Relaxed structures from a DFT study of Ni(cyclo[CCHCHCHCH])(CH2CHCH2) adsorbed on Ni-terminated δ-Ni2Si(100) (axes b < a < c)

They can include metastable forms and reference structures, such as a clean host or a free molecule. Learned potentials proposed many of the starting structures, and made any amorphous part.

A slab (C8H9Ni49Si24), relaxed in rev-vdW-DF2 with the first 32 atoms held:
90
Lattice="10.2355 0 0 -0.551 10.2207 0 0 0 22.5" pbc="T T F"
Ni 0.311 1.679 6
Ni 7.85 4.234 6
Ni 5.154 6.789 6
Ni 2.457 9.344 6
Ni 4.737 0.949 6.646
Ni 2.041 3.504 6.646
Ni 9.58 6.059 6.646
Ni 6.883 8.614 6.646
Si 9.008 0.055 6.872
Si 6.311 2.61 6.872
Si 3.615 5.165 6.872
Si 0.918 7.72 6.872
Si 2.542 1.332 7.232
Si -0.155 3.887 7.232
Si 7.384 6.443 7.232
Si 4.687 8.998 7.232
Ni 8.507 2.226 7.459
Ni 5.81 4.782 7.459
Ni 3.114 7.337 7.459
Ni 0.417 9.892 7.459
Ni 6.777 0.401 8.104
Ni 4.081 2.956 8.104
Ni 1.384 5.511 8.104
Ni 8.923 8.067 8.104
Ni 0.762 2.154 8.508
Ni 8.3 4.709 8.508
Ni 5.604 7.264 8.508
Ni 2.907 9.819 8.508
Ni 9.268 0.329 9.154
Ni 6.571 2.884 9.154
Ni 3.874 5.439 9.154
Ni 1.178 7.994 9.154
Si 7.137 8.883 9.239
Si 4.995 1.229 9.347
Si 2.29 3.765 9.293
Si 9.845 6.33 9.341
Si 6.063 5.049 9.7
Si 3.362 7.597 9.742
Si 8.729 2.491 9.806
Si 0.666 10.13 9.792
Ni 2.791 1.578 9.93
Ni 0.084 4.148 9.934
Ni 7.636 6.688 9.906
Ni 4.914 9.262 9.899
Ni 7.161 0.87 10.578
Ni 4.6 3.42 10.567
Ni 1.802 6.052 10.577
Ni 9.374 8.469 10.576
Ni 0.347 1.721 11.054
Ni 7.696 4.253 11.137
Ni 5.134 6.728 11.062
Ni 2.506 9.264 11.115
Ni 6.84 8.601 11.414
Ni 2.012 3.479 11.514
Ni 4.735 0.939 11.608
Ni 9.573 6.019 11.597
Si 8.969 0.012 11.936
Si 3.559 5.101 11.863
Si 7.382 6.35 12.178
Si 4.664 8.998 12.202
Ni 0.397 9.863 12.234
Si 2.546 1.309 12.257
Ni 8.483 2.212 12.258
Si 6.236 2.573 12.257
Si -0.172 3.878 12.275
Si 0.829 7.644 12.254
Ni 3.155 7.265 12.571
Ni 5.705 4.849 12.739
Ni 4.039 2.961 12.931
Ni 8.716 8.077 12.95
Ni 6.856 0.324 13.02
Ni 1.391 5.469 12.988
Ni 5.977 7.522 13.492
C 2.966 5.696 14.082
C 4.101 4.696 14.193
H 3.836 3.657 14.588
H 8.478 8.655 14.623
C 3.472 6.905 14.669
C 7.367 8.413 14.746
C 7.679 0.741 14.848
H 8.76 0.894 14.782
C 5.231 5.374 14.807
H 2.858 7.75 14.989
C 6.618 9.656 14.977
C 4.845 6.732 15.099
H 7.112 1.564 15.287
H 6.053 4.865 15.316
H 5.638 9.544 15.454
H 7.311 7.673 15.555
H 5.262 7.286 15.943

A slab (C8H9Ni49Si24), relaxed in rev-vdW-DF2 with the first 32 atoms held:
90
Lattice="10.2355 0 0 -0.551 10.2207 0 0 0 22.5" pbc="T T F"
Ni 0.311 1.679 6
Ni 7.85 4.234 6
Ni 5.154 6.789 6
Ni 2.457 9.344 6
Ni 4.737 0.949 6.646
Ni 2.041 3.504 6.646
Ni 9.58 6.059 6.646
Ni 6.883 8.614 6.646
Si 9.008 0.055 6.872
Si 6.311 2.61 6.872
Si 3.615 5.165 6.872
Si 0.918 7.72 6.872
Si 2.542 1.332 7.232
Si -0.155 3.887 7.232
Si 7.384 6.443 7.232
Si 4.687 8.998 7.232
Ni 8.507 2.226 7.459
Ni 5.81 4.782 7.459
Ni 3.114 7.337 7.459
Ni 0.417 9.892 7.459
Ni 6.777 0.401 8.104
Ni 4.081 2.956 8.104
Ni 1.384 5.511 8.104
Ni 8.923 8.067 8.104
Ni 0.762 2.154 8.508
Ni 8.3 4.709 8.508
Ni 5.604 7.264 8.508
Ni 2.907 9.819 8.508
Ni 9.268 0.329 9.154
Ni 6.571 2.884 9.154
Ni 3.874 5.439 9.154
Ni 1.178 7.994 9.154
Si 4.976 1.202 9.266
Si 9.847 6.328 9.347
Si 7.145 8.884 9.343
Si 2.289 3.779 9.355
Si 8.762 2.492 9.715
Si 6.057 5.047 9.736
Si 3.361 7.578 9.796
Si 0.629 10.143 9.819
Ni 2.764 1.582 9.932
Ni 7.627 6.705 9.917
Ni 4.933 9.242 9.933
Ni 0.096 4.134 9.965
Ni 1.812 5.962 10.528
Ni 7.304 0.817 10.574
Ni 4.453 3.501 10.555
Ni 9.335 8.492 10.6
Ni 7.879 4.253 10.978
Ni 0.183 1.743 11.141
Ni 5.224 6.722 11.105
Ni 2.479 9.368 11.062
Ni 4.699 0.898 11.487
Si 6.253 2.56 11.63
Ni 2.063 3.449 11.617
Ni 9.566 6.048 11.578
Ni 6.863 8.635 11.603
Si 8.927 0.048 12.2
Si 3.599 5.079 12.218
Si 7.356 6.471 12.218
Ni 3.111 7.301 12.233
Si 0.873 7.665 12.209
Ni 0.382 9.882 12.247
Si 2.529 1.309 12.269
Si -0.122 3.862 12.303
Si 4.686 8.977 12.268
Ni 5.877 4.663 12.466
Ni 8.326 2.342 12.556
Ni 1.391 5.486 12.88
Ni 6.652 0.507 12.967
Ni 4.221 2.831 12.952
Ni 8.919 8.056 13.041
Ni 8.33 4.782 13.511
C 7.225 3.43 14.225
C 5.773 3.652 14.425
C 7.45 2.01 14.524
C 6.179 1.373 14.808
C 5.144 2.394 14.769
H 5.401 4.605 14.817
H 8.398 1.629 14.912
C 8.359 7.264 15.01
C 9.319 8.289 15.024
H 7.306 7.561 15.085
C 8.634 5.835 15.202
H 0.126 8.049 15.248
H 9.006 9.307 15.266
H 6.074 0.481 15.432
H 4.238 2.307 15.375
H 9.685 5.618 15.441
H 7.958 5.385 15.94

A slab (C8H9Ni49Si24), relaxed in rev-vdW-DF2 with the first 32 atoms held:
90
Lattice="10.2355 0 0 -0.551 10.2207 0 0 0 22.5" pbc="T T F"
Ni 0.311 1.679 6
Ni 7.85 4.234 6
Ni 5.154 6.789 6
Ni 2.457 9.344 6
Ni 4.737 0.949 6.646
Ni 2.041 3.504 6.646
Ni 9.58 6.059 6.646
Ni 6.883 8.614 6.646
Si 9.008 0.055 6.872
Si 6.311 2.61 6.872
Si 3.615 5.165 6.872
Si 0.918 7.72 6.872
Si 2.542 1.332 7.232
Si -0.155 3.887 7.232
Si 7.384 6.443 7.232
Si 4.687 8.998 7.232
Ni 8.507 2.226 7.459
Ni 5.81 4.782 7.459
Ni 3.114 7.337 7.459
Ni 0.417 9.892 7.459
Ni 6.777 0.401 8.104
Ni 4.081 2.956 8.104
Ni 1.384 5.511 8.104
Ni 8.923 8.067 8.104
Ni 0.762 2.154 8.508
Ni 8.3 4.709 8.508
Ni 5.604 7.264 8.508
Ni 2.907 9.819 8.508
Ni 9.268 0.329 9.154
Ni 6.571 2.884 9.154
Ni 3.874 5.439 9.154
Ni 1.178 7.994 9.154
Si 4.978 1.2 9.266
Si 2.296 3.78 9.343
Si 9.834 6.34 9.348
Si 7.144 8.877 9.355
Si 8.758 2.486 9.736
Si 6.061 5.051 9.714
Si 3.352 7.561 9.819
Si 0.645 10.152 9.796
Ni 2.772 1.591 9.932
Ni 0.094 4.144 9.917
Ni 4.924 9.233 9.932
Ni 7.616 6.706 9.965
Ni 9.35 8.517 10.528
Ni 7.299 0.8 10.554
Ni 4.467 3.505 10.576
Ni 1.786 5.945 10.601
Ni 7.866 4.262 10.978
Ni 0.243 1.745 11.104
Ni 5.223 6.661 11.143
Ni 2.479 9.366 11.063
Ni 4.688 0.907 11.486
Si 6.265 2.547 11.63
Ni 2.062 3.484 11.602
Ni 9.568 6.044 11.578
Ni 6.825 8.632 11.616
Si 8.923 0.031 12.217
Si -0.127 3.86 12.217
Si 3.611 5.082 12.201
Ni 3.104 7.3 12.249
Si 0.864 7.67 12.213
Ni 0.381 9.886 12.234
Si 2.52 1.328 12.268
Si 7.355 6.473 12.302
Si 4.664 8.982 12.268
Ni 8.388 2.281 12.462
Ni 5.935 4.603 12.56
Ni 6.645 0.532 12.95
Ni 8.896 8.07 12.88
Ni 4.191 2.835 12.968
Ni 1.373 5.504 13.041
Ni 8.364 4.741 13.511
C 7.064 3.572 14.223
C 7.376 2.135 14.417
C 5.633 3.708 14.53
C 6.161 1.428 14.765
H 8.35 1.823 14.81
C 5.077 2.398 14.81
H 5.194 4.629 14.921
C 0.611 4.88 15.006
C 1.584 5.892 15.029
H 0.964 3.844 15.072
C 9.405 5.076 15.202
H 2.618 5.63 15.265
H 1.291 6.919 15.261
H 6.132 0.518 15.371
H 4.194 2.235 15.433
H 9.133 6.111 15.456
H 8.993 4.366 15.929

A slab (C8H9Ni49Si24), relaxed in rev-vdW-DF2 with the first 32 atoms held:
90
Lattice="10.2355 0 0 -0.551 10.2207 0 0 0 22.5" pbc="T T F"
Ni 0.311 1.679 6
Ni 7.85 4.234 6
Ni 5.154 6.789 6
Ni 2.457 9.344 6
Ni 4.737 0.949 6.646
Ni 2.041 3.504 6.646
Ni 9.58 6.059 6.646
Ni 6.883 8.614 6.646
Si 9.008 0.055 6.872
Si 6.311 2.61 6.872
Si 3.615 5.165 6.872
Si 0.918 7.72 6.872
Si 2.542 1.332 7.232
Si -0.155 3.887 7.232
Si 7.384 6.443 7.232
Si 4.687 8.998 7.232
Ni 8.507 2.226 7.459
Ni 5.81 4.782 7.459
Ni 3.114 7.337 7.459
Ni 0.417 9.892 7.459
Ni 6.777 0.401 8.104
Ni 4.081 2.956 8.104
Ni 1.384 5.511 8.104
Ni 8.923 8.067 8.104
Ni 0.762 2.154 8.508
Ni 8.3 4.709 8.508
Ni 5.604 7.264 8.508
Ni 2.907 9.819 8.508
Ni 9.268 0.329 9.154
Ni 6.571 2.884 9.154
Ni 3.874 5.439 9.154
Ni 1.178 7.994 9.154
Si 4.991 1.224 9.327
Si 2.296 3.78 9.317
Si 9.844 6.328 9.348
Si 7.131 8.873 9.278
Si 8.767 2.488 9.725
Si 0.666 10.164 9.701
Si 6.057 5.021 9.794
Si 3.333 7.612 9.799
Ni 2.778 1.576 9.931
Ni 7.635 6.688 9.917
Ni 4.923 9.261 9.924
Ni 0.083 4.141 9.958
Ni 1.797 5.97 10.527
Ni 7.203 0.923 10.55
Ni 4.491 3.381 10.566
Ni 9.464 8.524 10.574
Ni 5.177 6.838 11.045
Ni 0.287 1.629 11.083
Ni 7.918 4.131 11.117
Ni 2.276 9.381 11.158
Ni 2.025 3.459 11.529
Ni 6.846 8.581 11.492
Ni 4.706 0.906 11.57
Ni 9.552 6.054 11.594
Si 8.397 10.201 11.835
Si 6.257 2.531 12.137
Si 3.563 5.117 12.061
Si 2.532 1.27 12.239
Ni 5.807 4.765 12.191
Si 7.38 6.422 12.241
Ni 3.07 7.314 12.233
Si -0.188 3.87 12.282
Si 0.835 7.7 12.293
Si 4.64 8.977 12.258
Ni 8.532 2.12 12.592
Ni 0.278 9.975 12.769
Ni 6.742 0.335 12.931
Ni 1.362 5.465 12.865
Ni 8.866 8.065 12.928
Ni 4.066 2.966 12.998
Ni 1.038 2.349 13.617
C 8.273 0.517 14.056
C 8.872 9.757 14.183
H 8.611 8.711 14.577
C 8.73 1.724 14.683
C 0.285 0.228 14.837
C 4.746 2.901 14.925
C 3.537 3.61 14.922
H 3.582 4.705 14.913
H 8.087 2.545 15.01
H 5.682 3.452 15.043
C 10.085 1.567 15.161
H 4.77 1.847 15.218
C 2.237 3.005 15.168
H 0.547 9.944 15.363
H 2.327 2.039 15.685
H 1.543 3.69 15.671
H 0.201 2.093 16.047

A slab (C8H9Ni49Si24), relaxed in rev-vdW-DF2 with the first 32 atoms held:
90
Lattice="10.2355 0 0 -0.551 10.2207 0 0 0 22.5" pbc="T T F"
Ni 0.311 1.679 6
Ni 7.85 4.234 6
Ni 5.154 6.789 6
Ni 2.457 9.344 6
Ni 4.737 0.949 6.646
Ni 2.041 3.504 6.646
Ni 9.58 6.059 6.646
Ni 6.883 8.614 6.646
Si 9.008 0.055 6.872
Si 6.311 2.61 6.872
Si 3.615 5.165 6.872
Si 0.918 7.72 6.872
Si 2.542 1.332 7.232
Si -0.155 3.887 7.232
Si 7.384 6.443 7.232
Si 4.687 8.998 7.232
Ni 8.507 2.226 7.459
Ni 5.81 4.782 7.459
Ni 3.114 7.337 7.459
Ni 0.417 9.892 7.459
Ni 6.777 0.401 8.104
Ni 4.081 2.956 8.104
Ni 1.384 5.511 8.104
Ni 8.923 8.067 8.104
Ni 0.762 2.154 8.508
Ni 8.3 4.709 8.508
Ni 5.604 7.264 8.508
Ni 2.907 9.819 8.508
Ni 9.268 0.329 9.154
Ni 6.571 2.884 9.154
Ni 3.874 5.439 9.154
Ni 1.178 7.994 9.154
Si 2.306 3.772 9.326
Si 9.838 6.326 9.309
Si 7.125 8.879 9.28
Si 4.992 1.228 9.359
Si 8.762 2.486 9.707
Si 0.668 10.166 9.729
Si 6.07 5.015 9.801
Si 3.342 7.596 9.802
Ni 0.079 4.136 9.917
Ni 7.629 6.694 9.919
Ni 4.919 9.264 9.921
Ni 2.784 1.584 9.964
Ni 4.515 3.394 10.531
Ni 9.409 8.523 10.534
Ni 7.201 0.964 10.578
Ni 1.798 5.942 10.558
Ni 0.273 1.652 11.075
Ni 5.191 6.813 11.052
Ni 2.374 9.405 11.105
Ni 7.89 4.06 11.153
Ni 1.989 3.487 11.544
Ni 9.537 6.026 11.545
Ni 6.848 8.575 11.495
Ni 4.734 0.925 11.611
Si 8.387 10.209 11.837
Si 3.571 5.104 12.081
Si 0.843 7.667 12.076
Si 10.012 3.886 12.215
Ni 5.79 4.735 12.238
Ni 3.094 7.33 12.226
Si 4.671 8.995 12.249
Si 2.52 1.314 12.296
Si 6.294 2.526 12.308
Si 7.365 6.389 12.25
Ni 0.327 9.898 12.551
Ni 8.595 2.093 12.731
Ni 6.793 0.345 12.944
Ni 4.032 2.941 12.879
Ni 8.864 8.013 12.909
Ni 1.408 5.537 12.978
Ni 0.877 2.479 13.633
C 8.994 9.552 14.024
C 8.546 0.467 14.168
H 7.527 0.181 14.601
C -0.034 10.013 14.644
C 9.245 1.57 14.829
C 2.076 6.176 14.807
C 1.066 5.207 14.978
H 3.12 5.902 14.978
H 1.834 7.226 14.983
H 0.797 9.376 14.953
C 0.349 1.133 15.145
H 0.04 5.557 15.142
C 1.313 3.792 15.195
H 8.732 2.365 15.373
H 2.36 3.546 15.419
H 0.621 3.39 15.942
H 0.922 1.487 16

A slab (C8H9Ni49Si24), relaxed in rev-vdW-DF2 with the first 32 atoms held:
90
Lattice="10.2355 0 0 -0.551 10.2207 0 0 0 22.5" pbc="T T F"
Ni 0.311 1.679 6
Ni 7.85 4.234 6
Ni 5.154 6.789 6
Ni 2.457 9.344 6
Ni 4.737 0.949 6.646
Ni 2.041 3.504 6.646
Ni 9.58 6.059 6.646
Ni 6.883 8.614 6.646
Si 9.008 0.055 6.872
Si 6.311 2.61 6.872
Si 3.615 5.165 6.872
Si 0.918 7.72 6.872
Si 2.542 1.332 7.232
Si -0.155 3.887 7.232
Si 7.384 6.443 7.232
Si 4.687 8.998 7.232
Ni 8.507 2.226 7.459
Ni 5.81 4.782 7.459
Ni 3.114 7.337 7.459
Ni 0.417 9.892 7.459
Ni 6.777 0.401 8.104
Ni 4.081 2.956 8.104
Ni 1.384 5.511 8.104
Ni 8.923 8.067 8.104
Ni 0.762 2.154 8.508
Ni 8.3 4.709 8.508
Ni 5.604 7.264 8.508
Ni 2.907 9.819 8.508
Ni 9.268 0.329 9.154
Ni 6.571 2.884 9.154
Ni 3.874 5.439 9.154
Ni 1.178 7.994 9.154
Si 4.992 1.23 9.347
Si 9.82 6.311 9.266
Si 7.138 8.891 9.343
Si 2.302 3.767 9.355
Si 3.365 7.597 9.736
Si 0.668 10.161 9.714
Si 8.746 2.451 9.819
Si 6.038 5.042 9.796
Ni 0.082 4.123 9.932
Ni 7.614 6.701 9.932
Ni 4.937 9.254 9.917
Ni 2.774 1.596 9.965
Ni 4.508 3.407 10.528
Ni 7.18 0.835 10.601
Ni 1.907 5.912 10.555
Ni 9.31 8.615 10.575
Ni 2.474 9.373 10.978
Ni 0.382 1.553 11.142
Ni 7.872 4.256 11.063
Ni 5.083 6.855 11.105
Ni 9.531 6.017 11.486
Ni 4.727 0.934 11.578
Ni 1.984 3.523 11.617
Si 0.872 7.658 11.63
Ni 6.905 8.594 11.602
Ni 8.498 2.19 12.248
Si 6.258 2.56 12.212
Ni 5.774 4.776 12.234
Si 3.53 5.143 12.217
Si 4.717 8.971 12.217
Si 8.454 10.193 12.2
Si 2.513 1.363 12.302
Si -0.177 3.872 12.269
Si 7.363 6.439 12.268
Ni 2.992 7.396 12.465
Ni 0.541 9.716 12.556
Ni 4.054 2.961 12.88
Ni 6.767 0.394 13.041
Ni 1.252 5.644 12.952
Ni 9.036 7.946 12.967
Ni 2.976 9.853 13.511
C 1.685 8.677 14.225
C 1.988 7.24 14.424
C 0.254 8.821 14.525
C 0.768 6.54 14.768
H 2.961 6.922 14.814
C -0.31 7.516 14.809
H -0.179 9.746 14.914
C 6.984 0.786 15.027
C 5.453 10.002 15.007
H 5.797 8.962 15.077
C 4.013 10.21 15.201
H 8.016 0.518 15.266
H 6.698 1.816 15.258
H 4.299 1.03 15.439
H 0.733 5.631 15.375
H 9.041 7.36 15.432
H 3.595 9.515 15.94
